Relaxed point defects in Ca2NF (I41/amd)

Each is one defect in a periodic cell, named by the atoms that it adds and removes. Nearby atoms may have rearranged, and its site needn't be the most stable one. Unless it was free, the lattice is the bulk crystal's, which may come from another functional.

One F vacancy (Ca32F15N16, charge +1), loosely relaxed in r2SCAN:
63
Lattice="-9.7562 0 0 0 -9.7562 0 -4.8781 -4.8781 10.2801" pbc="T T T"
F -7.318 -7.315 -0.001
F -2.437 -7.315 0
N -4.873 -4.877 0.03
F -2.442 -2.44 0.005
Ca -9.756 -7.305 0.176
Ca -4.879 -7.32 0.211
Ca -9.762 -2.437 0.177
Ca -4.884 -2.431 0.21
Ca -9.755 -9.758 2.261
Ca -4.879 -9.755 2.336
Ca -9.755 -4.878 2.335
Ca -4.876 -4.877 2.37
F -7.315 -9.752 2.507
F -2.443 -9.752 2.5
N -9.76 -7.333 2.568
N -4.88 -7.319 2.588
F -7.324 -4.874 2.56
F -2.432 -4.875 2.555
N -9.75 -2.425 2.568
N -4.871 -2.434 2.588
Ca -7.324 -7.333 2.76
Ca -2.441 -7.332 2.76
Ca -7.314 -2.415 2.762
Ca -2.43 -2.415 2.759
Ca -4.873 -7.294 4.931
Ca -9.75 -7.198 4.909
Ca -9.76 -2.559 4.912
Ca -4.883 -2.458 4.93
N -12.17 -12.162 5.135
N -7.35 -12.161 5.136
N -12.16 -7.342 5.137
N -7.342 -7.339 5.138
F -9.755 -4.878 5.079
F -4.877 -4.875 5.133
F -4.875 -9.754 5.185
Ca -12.217 -4.873 5.34
Ca -7.296 -4.87 5.34
Ca -7.193 -9.75 5.352
Ca -2.556 -9.752 5.358
Ca -12.171 -12.193 7.511
Ca -7.333 -12.194 7.51
Ca -12.174 -7.318 7.515
Ca -7.331 -7.32 7.513
F -4.876 -12.186 7.708
N -12.187 -9.755 7.7
N -7.341 -9.755 7.697
F -4.876 -7.322 7.707
N -12.192 -4.877 7.681
N -7.323 -4.879 7.682
F -9.754 -12.193 7.759
F -9.754 -7.31 7.758
Ca -4.887 -9.753 7.932
Ca -9.758 -4.872 7.933
Ca -4.881 -4.876 7.901
Ca -9.764 -9.751 8.015
Ca -12.193 -9.757 10.09
Ca -7.307 -9.756 10.089
Ca -12.187 -4.878 10.056
Ca -7.319 -4.878 10.059
N -4.875 -4.872 10.243
N -14.63 -9.752 10.275
F -12.2 -7.318 10.277
N -9.753 -4.876 10.275

One F vacancy (Ca32F15N16, charge -1), loosely relaxed in r2SCAN:
63
Lattice="-9.7562 0 0 0 -9.7562 0 -4.8781 -4.8781 10.2801" pbc="T T T"
F -2.439 -7.318 0.003
N -4.876 -4.877 0.02
Ca -9.754 -7.309 0.196
Ca -4.879 -7.311 0.194
Ca -9.763 -2.427 0.197
Ca -4.884 -2.443 0.194
Ca -4.88 -9.757 2.345
Ca -9.755 -4.88 2.344
Ca -9.757 -9.758 2.37
F -7.293 -9.752 2.432
F -2.466 -9.749 2.43
Ca -4.878 -4.878 2.363
N -9.764 -7.29 2.531
N -9.747 -2.467 2.534
N -4.884 -7.317 2.566
F -7.314 -4.874 2.564
F -2.441 -4.873 2.561
N -4.869 -2.441 2.568
Ca -7.33 -7.323 2.77
Ca -2.442 -7.318 2.777
Ca -7.312 -2.424 2.779
Ca -2.424 -2.424 2.763
Ca -9.751 -7.358 4.904
Ca -4.869 -7.32 4.931
Ca -9.76 -2.409 4.908
Ca -4.887 -2.426 4.932
F -4.873 -9.751 5.111
N -7.289 -7.289 5.134
N -2.456 -7.288 5.141
F -4.879 -4.873 5.132
N -7.3 -2.459 5.141
N -2.47 -2.457 5.125
F -9.758 -4.884 5.156
Ca -12.19 -4.872 5.347
Ca -7.327 -4.873 5.345
Ca -7.346 -9.754 5.354
Ca -12.157 -9.749 5.362
Ca -12.184 -12.194 7.487
Ca -7.322 -12.193 7.501
Ca -12.186 -7.324 7.502
Ca -7.324 -7.319 7.495
F -4.879 -12.197 7.705
N -12.224 -9.759 7.735
N -7.292 -9.755 7.733
F -4.88 -7.314 7.707
N -12.197 -4.881 7.709
N -7.317 -4.878 7.71
F -9.753 -12.215 7.835
F -9.755 -7.286 7.834
Ca -9.759 -9.751 7.901
Ca -4.88 -9.755 7.917
Ca -9.758 -4.869 7.924
Ca -4.878 -4.878 7.901
Ca -12.19 -9.753 10.073
Ca -7.318 -9.756 10.075
Ca -12.192 -4.876 10.078
Ca -7.306 -4.879 10.081
N -4.872 -4.867 10.247
F -12.193 -12.193 10.277
N -4.873 -9.745 10.27
F -12.198 -7.312 10.278
F -7.323 -7.315 10.274
N -9.75 -4.878 10.275

One N vacancy (Ca32F16N15, charge +3), loosely relaxed in r2SCAN:
63
Lattice="-9.7562 0 0 0 -9.7562 0 -4.8781 -4.8781 10.2801" pbc="T T T"
N -4.875 -4.877 -0.001
F -7.36 -2.4 0.002
Ca -9.758 -7.145 0.146
N -9.755 -4.875 0.05
Ca -9.76 -2.604 0.143
Ca -4.881 -7.285 0.193
Ca -4.882 -2.468 0.194
F -7.358 -9.756 2.388
Ca -4.877 -9.76 2.374
F -2.399 -9.755 2.395
Ca -9.755 -4.887 2.431
Ca -4.878 -4.882 2.371
N -9.757 -7.403 2.464
N -4.88 -7.334 2.534
N -9.757 -2.36 2.462
N -4.88 -2.428 2.536
F -7.34 -4.877 2.64
F -2.416 -4.875 2.641
Ca -9.757 -9.762 2.723
Ca -7.315 -7.316 2.753
Ca -2.445 -7.314 2.756
Ca -7.315 -2.438 2.754
Ca -2.446 -2.437 2.754
Ca -4.877 -7.35 4.877
Ca -4.876 -2.414 4.879
Ca -9.755 -7.313 4.958
Ca -9.754 -2.446 4.957
F -9.758 -9.757 5.069
F -4.881 -9.759 5.141
N -12.188 -7.309 5.138
N -7.325 -7.309 5.136
F -9.76 -4.878 5.137
N -12.188 -2.445 5.137
N -7.324 -2.447 5.138
F -4.883 -4.882 5.204
Ca -12.195 -4.875 5.31
Ca -7.329 -4.877 5.313
Ca -12.226 -9.753 5.394
Ca -7.293 -9.754 5.39
Ca -12.195 -12.197 7.52
Ca -7.319 -12.195 7.522
Ca -12.194 -7.328 7.521
Ca -7.317 -7.326 7.519
F -9.758 -12.218 7.628
F -9.755 -7.294 7.634
Ca -4.881 -4.875 7.55
N -12.213 -9.761 7.737
N -7.308 -9.76 7.732
N -12.278 -4.883 7.806
Ca -9.762 -4.878 7.849
N -7.235 -4.882 7.807
F -4.878 -12.233 7.88
Ca -9.761 -9.755 7.907
Ca -4.883 -9.752 7.9
F -4.878 -7.276 7.872
Ca -12.16 -9.757 10.078
Ca -7.345 -9.758 10.073
Ca -12.023 -4.879 10.123
Ca -7.486 -4.881 10.127
N -9.755 -4.877 10.226
F -12.236 -12.236 10.278
F -7.278 -12.238 10.27
F -7.279 -7.279 10.277

One N vacancy (Ca32F16N15, charge -3, atomic moments summing to 0.6 μB), relaxed in r2SCAN:
63
Lattice="-9.7562 0 0 0 -9.7562 0 -4.8781 -4.8781 10.2801" pbc="T T T"
N -9.751 -4.842 0.088
Ca -4.879 -2.433 0.127
Ca -4.872 -7.297 0.294
Ca -9.756 -2.435 0.302
Ca -9.776 -7.256 0.355
F -7.211 -7.211 0.397
F -2.538 -7.187 0.458
Ca -4.877 -4.864 2.346
Ca -4.897 -9.754 2.353
Ca -9.757 -4.863 2.443
N -4.885 -2.44 2.464
Ca -9.72 -9.788 2.566
N -4.883 -7.309 2.613
F -7.311 -4.874 2.634
F -2.45 -4.875 2.622
N -9.746 -7.331 2.709
N -9.766 -2.482 2.664
Ca -2.421 -2.365 2.74
Ca -7.319 -7.358 2.814
Ca -2.437 -7.384 2.817
Ca -7.344 -2.367 2.753
F -7.172 -9.713 3.08
F -2.634 -9.733 3.053
Ca -4.882 -2.428 4.808
Ca -4.881 -7.337 4.948
Ca -9.755 -7.322 5.029
Ca -9.764 -2.458 4.983
F -4.884 -9.773 5.085
F -9.759 -4.888 5.117
F -4.878 -4.867 5.067
N -7.332 -2.452 5.072
N -2.434 -2.458 5.067
F -9.757 -9.768 5.183
N -12.179 -7.317 5.169
N -7.325 -7.307 5.174
Ca -12.196 -4.898 5.262
Ca -7.319 -4.892 5.264
Ca -12.223 -9.76 5.365
Ca -7.299 -9.747 5.376
F -4.88 -12.073 7.027
F -4.869 -7.631 7.27
Ca -12.252 -12.214 7.413
Ca -7.274 -12.202 7.411
F -9.761 -12.199 7.541
Ca -12.293 -7.321 7.529
Ca -7.216 -7.309 7.534
N -12.158 -4.885 7.574
N -7.367 -4.88 7.573
N -12.179 -9.805 7.72
N -7.339 -9.783 7.727
F -9.753 -7.337 7.732
Ca -9.751 -4.879 7.823
Ca -4.881 -4.681 7.753
Ca -9.755 -9.773 7.926
Ca -4.884 -9.89 7.953
Ca -12.17 -4.83 9.918
Ca -7.33 -4.82 9.921
F -12.083 -7.413 9.977
Ca -12.196 -9.784 10.062
Ca -7.316 -9.785 10.077
F -7.401 -7.403 10.113
N -9.748 -14.584 10.206
N -9.758 -9.768 10.276

One N vacancy (Ca32F16N15, charge +1), relaxed in r2SCAN:
63
Lattice="-9.7562 0 0 0 -9.7562 0 -4.8781 -4.8781 10.2801" pbc="T T T"
F -7.325 -7.325 0.009
N -9.757 -4.881 0.02
F -2.43 -2.431 0.001
Ca -4.879 -7.303 0.207
Ca -9.757 -7.225 0.221
Ca -9.757 -2.537 0.221
Ca -4.878 -2.454 0.205
Ca -4.878 -9.757 2.368
Ca -9.756 -4.878 2.408
Ca -4.879 -4.878 2.36
Ca -9.759 -9.757 2.509
N -9.759 -7.339 2.546
N -9.757 -2.419 2.547
F -7.326 -9.757 2.564
F -2.433 -9.757 2.556
N -4.878 -7.322 2.564
F -7.323 -4.879 2.601
F -2.437 -4.878 2.599
N -4.879 -2.436 2.562
Ca -7.312 -7.318 2.773
Ca -2.446 -7.317 2.776
Ca -7.312 -2.44 2.778
Ca -2.446 -2.44 2.773
Ca -9.757 -7.318 4.941
Ca -4.88 -7.33 4.928
Ca -9.758 -2.442 4.942
Ca -4.879 -2.429 4.931
F -9.757 -9.757 5.054
F -4.88 -9.757 5.14
N -7.322 -7.316 5.136
N -2.437 -7.316 5.137
F -9.758 -4.881 5.135
N -7.322 -2.444 5.137
N -2.437 -2.444 5.135
F -4.88 -4.88 5.22
Ca -12.208 -9.758 5.347
Ca -7.309 -9.758 5.345
Ca -12.195 -4.88 5.331
Ca -7.32 -4.88 5.331
Ca -12.196 -12.19 7.495
Ca -7.319 -12.19 7.497
Ca -12.195 -7.323 7.5
Ca -7.319 -7.324 7.497
F -9.758 -12.2 7.669
F -4.88 -12.2 7.688
N -12.2 -9.757 7.711
N -7.315 -9.756 7.711
F -9.757 -7.314 7.674
F -4.88 -7.309 7.706
N -12.217 -4.878 7.728
N -7.298 -4.879 7.725
Ca -4.879 -4.878 7.762
Ca -9.757 -9.757 7.914
Ca -4.879 -9.756 7.903
Ca -9.756 -4.88 7.865
Ca -12.182 -9.756 10.068
Ca -7.333 -9.758 10.067
Ca -12.102 -4.88 10.056
Ca -7.414 -4.877 10.052
F -7.31 -12.202 10.27
N -9.757 -9.757 10.277
F -12.202 -7.31 10.269
N -9.758 -4.878 10.252

One N vacancy (Ca32F16N15, charge -1), relaxed in r2SCAN:
63
Lattice="-9.7562 0 0 0 -9.7562 0 -4.8781 -4.8781 10.2801" pbc="T T T"
N -9.743 -4.877 0.047
F -7.277 -7.283 0.115
Ca -4.878 -2.433 0.151
Ca -4.881 -7.299 0.267
Ca -9.74 -7.25 0.326
Ca -9.708 -2.518 0.255
F -2.501 -7.249 0.372
Ca -4.889 -9.759 2.365
Ca -9.746 -4.884 2.436
Ca -4.897 -4.872 2.351
N -4.885 -2.436 2.492
Ca -9.704 -9.794 2.568
F -2.445 -9.759 2.609
N -4.892 -7.317 2.61
F -7.327 -4.892 2.644
F -2.453 -4.886 2.607
N -9.779 -2.47 2.589
N -9.747 -7.351 2.663
Ca -2.438 -2.441 2.737
Ca -7.318 -7.355 2.824
Ca -2.447 -7.335 2.791
Ca -7.329 -2.407 2.781
F -7.228 -9.743 3.001
Ca -4.889 -2.433 4.854
Ca -9.766 -7.33 5
Ca -4.889 -7.326 4.961
Ca -9.77 -2.461 4.966
F -9.756 -9.771 5.114
F -4.874 -9.752 5.111
F -9.771 -4.893 5.131
F -4.89 -4.876 5.142
N -7.343 -2.466 5.108
N -2.436 -2.447 5.068
N -7.322 -7.322 5.183
N -2.448 -7.331 5.15
Ca -12.21 -9.767 5.329
Ca -12.21 -4.893 5.29
Ca -7.333 -4.897 5.305
Ca -7.305 -9.767 5.364
F -4.861 -12.08 7.128
Ca -12.251 -12.198 7.432
Ca -7.264 -12.201 7.456
Ca -12.219 -7.324 7.511
Ca -7.309 -7.319 7.522
F -9.77 -12.208 7.599
N -12.217 -4.869 7.634
N -12.193 -9.776 7.69
N -7.317 -9.762 7.742
F -9.763 -7.332 7.694
F -4.88 -7.33 7.689
N -7.354 -4.906 7.666
Ca -4.913 -4.782 7.733
Ca -9.761 -4.863 7.85
Ca -9.749 -9.785 7.919
Ca -4.884 -9.802 7.915
Ca -12.181 -9.768 10.038
F -12.138 -7.363 9.981
Ca -12.141 -4.833 9.964
Ca -7.369 -4.803 10.003
Ca -7.313 -9.772 10.096
N -9.756 -14.608 10.242
N -9.757 -9.76 10.274
F -7.296 -7.296 10.258

One N vacancy (Ca32F16N15, charge +2, atomic moments summing to 0.3 μB), loosely relaxed in r2SCAN:
63
Lattice="-9.7562 0 0 0 -9.7562 0 -4.8781 -4.8781 10.2801" pbc="T T T"
F -7.349 -7.348 0.003
N -9.756 -4.878 0.035
Ca -4.881 -7.295 0.203
Ca -9.758 -7.197 0.184
Ca -9.761 -2.558 0.186
Ca -4.883 -2.456 0.2
Ca -4.876 -9.761 2.369
Ca -9.755 -4.879 2.422
Ca -4.878 -4.882 2.362
F -7.342 -9.758 2.487
F -2.412 -9.755 2.487
N -9.76 -7.361 2.504
N -9.757 -2.397 2.507
Ca -9.756 -9.758 2.593
N -4.881 -7.328 2.552
F -7.328 -4.88 2.622
F -2.43 -4.877 2.621
N -4.879 -2.436 2.552
Ca -7.316 -7.317 2.767
Ca -2.447 -7.315 2.769
Ca -7.313 -2.442 2.769
Ca -2.445 -2.439 2.767
Ca -9.756 -7.321 4.937
Ca -4.878 -7.336 4.913
Ca -9.757 -2.446 4.94
Ca -4.878 -2.423 4.915
F -9.758 -9.76 5.014
F -4.881 -9.757 5.139
N -12.191 -7.311 5.137
N -7.323 -7.311 5.135
F -9.759 -4.883 5.135
N -12.191 -2.442 5.135
N -7.323 -2.442 5.137
Ca -12.197 -4.876 5.335
Ca -7.322 -4.876 5.335
F -4.881 -4.88 5.256
Ca -12.216 -9.754 5.364
Ca -7.304 -9.753 5.363
Ca -12.196 -12.195 7.502
Ca -7.32 -12.194 7.504
Ca -12.192 -7.325 7.505
Ca -7.317 -7.326 7.502
F -9.759 -12.203 7.651
N -12.205 -9.76 7.725
N -7.313 -9.759 7.723
F -9.755 -7.305 7.652
Ca -4.88 -4.88 7.674
F -4.881 -12.222 7.772
F -4.877 -7.292 7.78
N -12.241 -4.881 7.768
N -7.277 -4.882 7.766
Ca -9.759 -9.754 7.91
Ca -4.881 -9.757 7.901
Ca -9.76 -4.876 7.85
Ca -12.175 -9.757 10.076
Ca -7.335 -9.758 10.073
Ca -12.071 -4.88 10.09
Ca -7.432 -4.878 10.088
N -9.752 -4.876 10.236
F -7.288 -12.225 10.271
N -9.755 -9.754 10.276
F -12.229 -7.288 10.274
F -7.29 -7.288 10.277

One N vacancy (Ca32F16N15, charge -2, atomic moments summing to 0.3 μB), loosely relaxed in r2SCAN:
63
Lattice="-9.7562 0 0 0 -9.7562 0 -4.8781 -4.8781 10.2801" pbc="T T T"
N -9.733 -4.847 0.083
F -2.486 -2.488 0.15
Ca -4.89 -2.434 0.15
Ca -4.876 -7.3 0.279
Ca -9.741 -7.244 0.32
Ca -9.705 -2.473 0.301
F -2.529 -7.254 0.42
F -7.216 -7.231 0.362
Ca -4.898 -9.756 2.359
Ca -9.746 -4.877 2.449
Ca -4.898 -4.873 2.356
N -4.911 -2.436 2.482
Ca -9.694 -9.775 2.566
N -4.882 -7.316 2.614
F -7.321 -4.876 2.631
F -2.449 -4.884 2.586
N -9.779 -2.46 2.639
F -2.477 -9.764 2.696
N -9.754 -7.346 2.678
Ca -2.44 -2.427 2.708
Ca -7.313 -7.352 2.81
Ca -2.441 -7.349 2.795
Ca -7.342 -2.375 2.77
F -7.204 -9.717 3.062
Ca -4.882 -2.435 4.822
Ca -9.756 -7.318 5.013
Ca -4.878 -7.333 4.959
Ca -9.771 -2.464 4.981
N -2.437 -2.456 5.049
F -9.752 -9.77 5.137
F -4.868 -9.765 5.06
N -12.183 -7.337 5.138
F -9.769 -4.886 5.095
F -4.887 -4.871 5.095
N -7.347 -2.451 5.091
N -7.328 -7.302 5.174
Ca -12.216 -9.766 5.328
Ca -12.204 -4.901 5.269
Ca -7.334 -4.884 5.288
Ca -7.294 -9.748 5.38
F -4.88 -12.061 7.048
F -4.861 -7.523 7.346
Ca -12.266 -12.212 7.413
Ca -7.273 -12.195 7.443
Ca -12.258 -7.334 7.5
Ca -7.241 -7.305 7.513
F -9.771 -12.195 7.61
N -12.182 -4.905 7.589
N -7.378 -4.878 7.622
N -12.189 -9.804 7.693
N -7.332 -9.758 7.746
F -9.759 -7.332 7.72
Ca -9.759 -4.87 7.841
Ca -4.905 -4.719 7.784
Ca -4.889 -9.859 7.944
Ca -9.755 -9.772 7.917
Ca -12.181 -4.818 9.936
F -12.151 -7.384 10
Ca -7.335 -4.811 9.974
Ca -12.181 -9.785 10.051
Ca -7.311 -9.781 10.105
N -9.76 -14.6 10.223
N -9.755 -9.762 10.276

One Ca vacancy (Ca31F16N16, charge -2), loosely relaxed in r2SCAN:
63
Lattice="-9.7562 0 0 0 -9.7562 0 -4.8781 -4.8781 10.2801" pbc="T T T"
F -2.425 -7.353 0.09
F -7.329 -7.35 0.084
F -7.332 -2.409 0.081
F -2.427 -2.41 0.086
Ca -4.88 -7.319 0.219
Ca -4.882 -2.435 0.218
Ca -9.755 -7.446 0.354
Ca -9.757 -2.309 0.355
Ca -9.755 -4.883 2.316
Ca -4.879 -9.762 2.36
Ca -4.878 -4.884 2.362
F -7.286 -4.88 2.543
F -2.47 -4.877 2.548
N -4.88 -7.314 2.562
N -9.758 -7.162 2.621
N -9.757 -2.604 2.62
N -4.879 -2.452 2.56
F -2.61 -9.756 2.75
F -7.145 -9.759 2.767
Ca -7.372 -7.398 2.769
Ca -2.389 -7.397 2.773
Ca -7.371 -2.359 2.769
Ca -2.388 -2.358 2.77
Ca -9.755 -7.379 4.892
Ca -4.877 -7.321 4.915
Ca -9.758 -2.387 4.891
Ca -4.879 -2.439 4.912
N -7.321 -12.19 5.138
F -4.88 -9.757 5.143
N -12.192 -7.325 5.141
N -7.32 -7.317 5.14
F -4.881 -4.878 5.093
N -2.438 -2.439 5.137
Ca -12.173 -9.761 5.307
Ca -7.344 -9.752 5.307
Ca -12.152 -4.88 5.281
F -9.76 -4.881 5.273
Ca -7.369 -4.875 5.281
F -9.758 -9.761 5.436
Ca -12.209 -12.197 7.462
Ca -7.302 -12.201 7.466
F -4.878 -12.183 7.464
Ca -12.209 -7.322 7.467
Ca -7.303 -7.326 7.468
F -4.879 -7.331 7.474
F -9.757 -12.192 7.734
N -12.204 -9.759 7.713
N -7.314 -9.763 7.715
F -9.758 -7.321 7.74
N -12.177 -4.882 7.655
N -7.342 -4.885 7.656
Ca -4.883 -4.878 7.768
Ca -9.76 -9.756 7.918
Ca -4.88 -9.757 7.898
Ca -9.76 -4.877 7.891
Ca -12.232 -4.879 10.025
Ca -7.271 -4.881 10.03
N -4.873 -4.876 10.02
Ca -12.222 -9.757 10.082
Ca -7.289 -9.76 10.084
N -4.877 -9.757 10.228
N -9.755 -9.756 10.276
N -9.754 -4.876 10.257

One Ca vacancy (Ca31F16N16, charge -1, atomic moments summing to 0.7 μB), loosely relaxed in r2SCAN:
63
Lattice="-9.7562 0 0 0 -9.7562 0 -4.8781 -4.8781 10.2801" pbc="T T T"
F -2.423 -7.351 0.077
F -7.33 -7.341 0.074
F -7.334 -2.409 0.076
F -2.428 -2.418 0.078
Ca -4.878 -7.319 0.214
Ca -4.883 -2.437 0.213
Ca -9.755 -7.407 0.287
Ca -9.758 -2.346 0.285
Ca -4.878 -9.761 2.363
Ca -9.755 -4.885 2.361
Ca -4.878 -4.883 2.362
N -4.882 -7.313 2.566
N -9.762 -7.131 2.586
F -7.297 -4.882 2.562
F -2.461 -4.876 2.566
N -9.757 -2.638 2.585
N -4.881 -2.453 2.565
F -7.155 -9.759 2.76
F -2.6 -9.756 2.751
Ca -7.338 -7.393 2.755
Ca -2.428 -7.39 2.76
Ca -7.334 -2.367 2.757
Ca -2.428 -2.364 2.756
Ca -9.755 -7.374 4.919
Ca -4.876 -7.32 4.927
Ca -9.755 -2.397 4.92
Ca -4.876 -2.438 4.927
N -12.182 -7.32 5.122
N -7.328 -7.319 5.119
F -4.879 -4.879 5.13
N -12.181 -2.435 5.118
N -7.328 -2.435 5.122
F -4.88 -9.757 5.151
F -9.758 -4.884 5.224
Ca -12.182 -9.755 5.313
Ca -7.337 -9.754 5.314
Ca -12.165 -4.876 5.297
Ca -7.353 -4.877 5.296
F -9.76 -9.763 5.398
Ca -12.201 -12.204 7.457
Ca -7.311 -12.195 7.464
F -4.879 -12.189 7.518
Ca -12.201 -7.329 7.463
Ca -7.31 -7.322 7.461
F -4.878 -7.327 7.52
F -9.758 -12.191 7.7
N -12.206 -9.766 7.719
N -7.312 -9.758 7.72
F -9.757 -7.317 7.705
N -12.183 -4.887 7.674
N -7.336 -4.879 7.674
Ca -4.881 -4.876 7.798
Ca -9.759 -9.753 7.904
Ca -4.881 -9.756 7.91
Ca -9.76 -4.876 7.888
Ca -12.224 -4.875 10.045
Ca -7.283 -4.885 10.046
Ca -12.215 -9.753 10.086
Ca -7.295 -9.764 10.087
N -4.875 -4.878 10.065
N -9.755 -9.756 10.273
N -4.877 -9.755 10.265
N -9.753 -4.877 10.26

One interstitial F atom (Ca32F17N16, charge -1), loosely relaxed in r2SCAN:
65
Lattice="-9.7562 0 0 0 -9.7562 0 -4.8781 -4.8781 10.2801" pbc="T T T"
F -7.353 -2.462 0.042
N -4.852 -0.039 0.009
F -7.337 -7.351 0.058
Ca -9.767 -7.333 0.203
Ca -4.895 -7.331 0.202
Ca -9.859 -2.456 0.221
Ca -4.705 -2.487 0.276
F -2.901 -3.663 1.282
Ca -9.853 -4.868 2.346
Ca -4.706 -4.84 2.276
Ca -9.767 -9.751 2.351
Ca -4.897 -9.75 2.374
F -7.338 -9.726 2.504
F -7.35 -4.858 2.516
N -9.773 -7.317 2.561
N -4.852 -7.283 2.565
N -9.794 -2.417 2.599
F -2.452 -9.749 2.748
Ca -7.319 -7.261 2.722
Ca -7.339 -2.453 2.748
N -4.966 -2.364 2.659
Ca -2.435 -7.349 2.886
Ca -2.444 -2.358 2.951
F -2.333 -5.067 3.138
Ca -9.755 -7.321 4.939
Ca -4.891 -7.305 4.945
Ca -9.762 -2.451 4.97
Ca -4.92 -2.437 4.976
F -9.778 -9.761 5.135
N -7.323 -7.304 5.058
N -7.354 -2.436 5.115
F -4.895 -9.747 5.167
N -12.206 -7.357 5.221
F -9.767 -4.893 5.225
F -4.882 -4.883 5.234
N -12.218 -12.196 5.26
Ca -7.336 -9.752 5.262
Ca -7.328 -4.865 5.3
Ca -12.22 -9.754 5.387
Ca -12.207 -4.882 5.424
Ca -7.324 -7.316 7.42
Ca -7.339 -12.2 7.459
Ca -12.201 -7.34 7.547
Ca -12.208 -12.21 7.569
N -7.336 -9.759 7.574
F -9.756 -7.317 7.606
F -4.886 -7.31 7.631
N -7.325 -4.84 7.625
F -9.771 -12.211 7.672
F -4.899 -12.195 7.703
N -12.232 -9.769 7.732
N -12.2 -4.899 7.786
Ca -9.798 -9.762 7.856
Ca -4.885 -9.751 7.88
Ca -9.768 -4.896 7.907
Ca -4.876 -4.879 7.895
F -7.227 -7.136 9.705
Ca -7.327 -9.842 9.887
Ca -7.313 -4.851 9.962
F -7.331 -12.209 10.102
Ca -12.221 -9.745 10.097
Ca -12.196 -4.938 10.121
N -9.846 -9.84 10.176
N -4.919 -9.786 10.248
N -4.896 -4.887 10.273

One interstitial N atom (Ca32F16N17, charge +1, atomic moments summing to 1.2 μB), loosely relaxed in r2SCAN:
65
Lattice="-9.7562 0 0 0 -9.7562 0 -4.8781 -4.8781 10.2801" pbc="T T T"
N -9.725 -9.735 0.014
F -7.244 -7.25 0.017
F -2.468 -7.25 0.023
F -7.248 -2.476 0.015
F -2.471 -2.472 0.021
N -4.848 -9.739 0.065
Ca -9.737 -7.302 0.225
Ca -9.74 -2.411 0.224
Ca -4.857 -7.363 0.315
Ca -4.861 -2.359 0.314
N -4.842 -4.859 0.647
Ca -9.736 -9.744 2.381
Ca -9.734 -4.867 2.388
Ca -4.86 -9.743 2.455
N -9.739 -7.295 2.565
N -4.862 -7.306 2.636
N -9.733 -2.437 2.564
N -4.855 -2.42 2.638
F -7.297 -9.737 2.663
F -2.421 -9.741 2.657
Ca -7.306 -7.286 2.819
Ca -2.417 -7.289 2.813
F -7.307 -4.859 2.782
Ca -4.857 -4.864 2.848
F -2.405 -4.861 2.791
Ca -7.299 -2.43 2.815
Ca -2.411 -2.433 2.819
Ca -9.731 -7.274 4.937
Ca -9.736 -2.456 4.937
Ca -4.854 -7.333 5.029
Ca -4.857 -2.393 5.03
F -9.74 -9.743 5.092
N -12.178 -12.176 5.159
N -7.296 -12.178 5.156
F -4.862 -9.741 5.168
N -12.174 -7.303 5.155
N -7.293 -7.303 5.16
F -9.737 -4.865 5.157
F -4.858 -4.863 5.221
Ca -12.21 -9.739 5.28
Ca -7.27 -9.74 5.281
Ca -12.145 -4.86 5.373
Ca -7.328 -4.862 5.366
Ca -12.16 -12.187 7.5
F -9.734 -12.193 7.526
Ca -7.306 -12.187 7.498
Ca -9.737 -9.741 7.466
Ca -12.16 -7.297 7.497
F -9.734 -7.287 7.527
Ca -7.306 -7.301 7.502
F -4.856 -7.303 7.648
F -4.856 -12.179 7.652
N -12.18 -9.741 7.671
N -7.294 -9.743 7.674
N -12.172 -4.864 7.745
N -7.314 -4.865 7.739
Ca -4.859 -9.742 7.861
Ca -9.744 -4.86 7.933
Ca -4.867 -4.863 7.927
N -9.737 -9.744 9.666
Ca -12.236 -9.742 9.992
Ca -7.231 -9.739 9.997
Ca -12.169 -4.866 10.084
Ca -7.279 -4.863 10.08
N -14.611 -9.735 10.254

One interstitial N atom (Ca32F16N17, charge +3), loosely relaxed in r2SCAN:
65
Lattice="-9.7562 0 0 0 -9.7562 0 -4.8781 -4.8781 10.2801" pbc="T T T"
F -7.381 -7.358 0.013
N -4.888 -4.867 0.006
F -7.382 -2.38 0.03
F -2.402 -2.377 0.014
N -9.772 -4.863 0.064
Ca -4.891 -7.282 0.218
Ca -9.77 -7.174 0.211
Ca -9.773 -2.557 0.233
Ca -4.895 -2.454 0.216
N -9.747 -9.755 0.607
Ca -4.891 -9.75 2.387
Ca -9.771 -4.876 2.446
Ca -4.894 -4.878 2.382
N -9.769 -7.366 2.54
F -7.337 -9.754 2.625
N -4.892 -7.327 2.567
N -9.764 -2.385 2.557
N -4.887 -2.422 2.567
F -2.447 -9.75 2.652
F -7.358 -4.876 2.678
F -2.425 -4.872 2.691
Ca -7.312 -7.328 2.774
Ca -2.47 -7.321 2.784
Ca -7.307 -2.421 2.772
Ca -2.464 -2.42 2.784
Ca -9.767 -9.751 2.857
Ca -4.893 -7.347 4.931
Ca -4.898 -2.397 4.926
Ca -9.77 -7.299 5.032
Ca -9.777 -2.454 5.039
N -12.192 -7.296 5.149
N -7.348 -7.296 5.145
F -9.773 -4.876 5.136
F -4.894 -4.872 5.096
N -7.349 -2.443 5.147
N -2.446 -12.2 5.153
F -9.773 -9.753 5.199
F -4.892 -9.75 5.157
Ca -12.196 -4.871 5.262
Ca -7.352 -4.871 5.264
Ca -12.247 -9.748 5.383
Ca -7.298 -9.746 5.374
Ca -4.899 -4.868 7.44
Ca -12.223 -12.174 7.524
Ca -7.318 -12.173 7.521
Ca -12.225 -7.328 7.513
Ca -7.319 -7.327 7.511
F -9.771 -12.212 7.632
F -9.773 -7.279 7.62
F -4.894 -7.302 7.627
F -4.895 -12.19 7.66
N -12.224 -9.751 7.742
N -7.321 -9.75 7.733
N -7.29 -4.872 7.75
N -12.268 -4.872 7.76
Ca -9.775 -9.743 7.915
Ca -4.893 -9.744 7.913
Ca -9.78 -4.868 7.86
N -4.899 -4.847 9.689
Ca -12.186 -9.749 10.094
Ca -7.353 -9.748 10.084
Ca -12.074 -4.871 10.094
Ca -7.456 -4.87 10.08
N -9.762 -4.869 10.235
F -7.28 -12.234 10.271
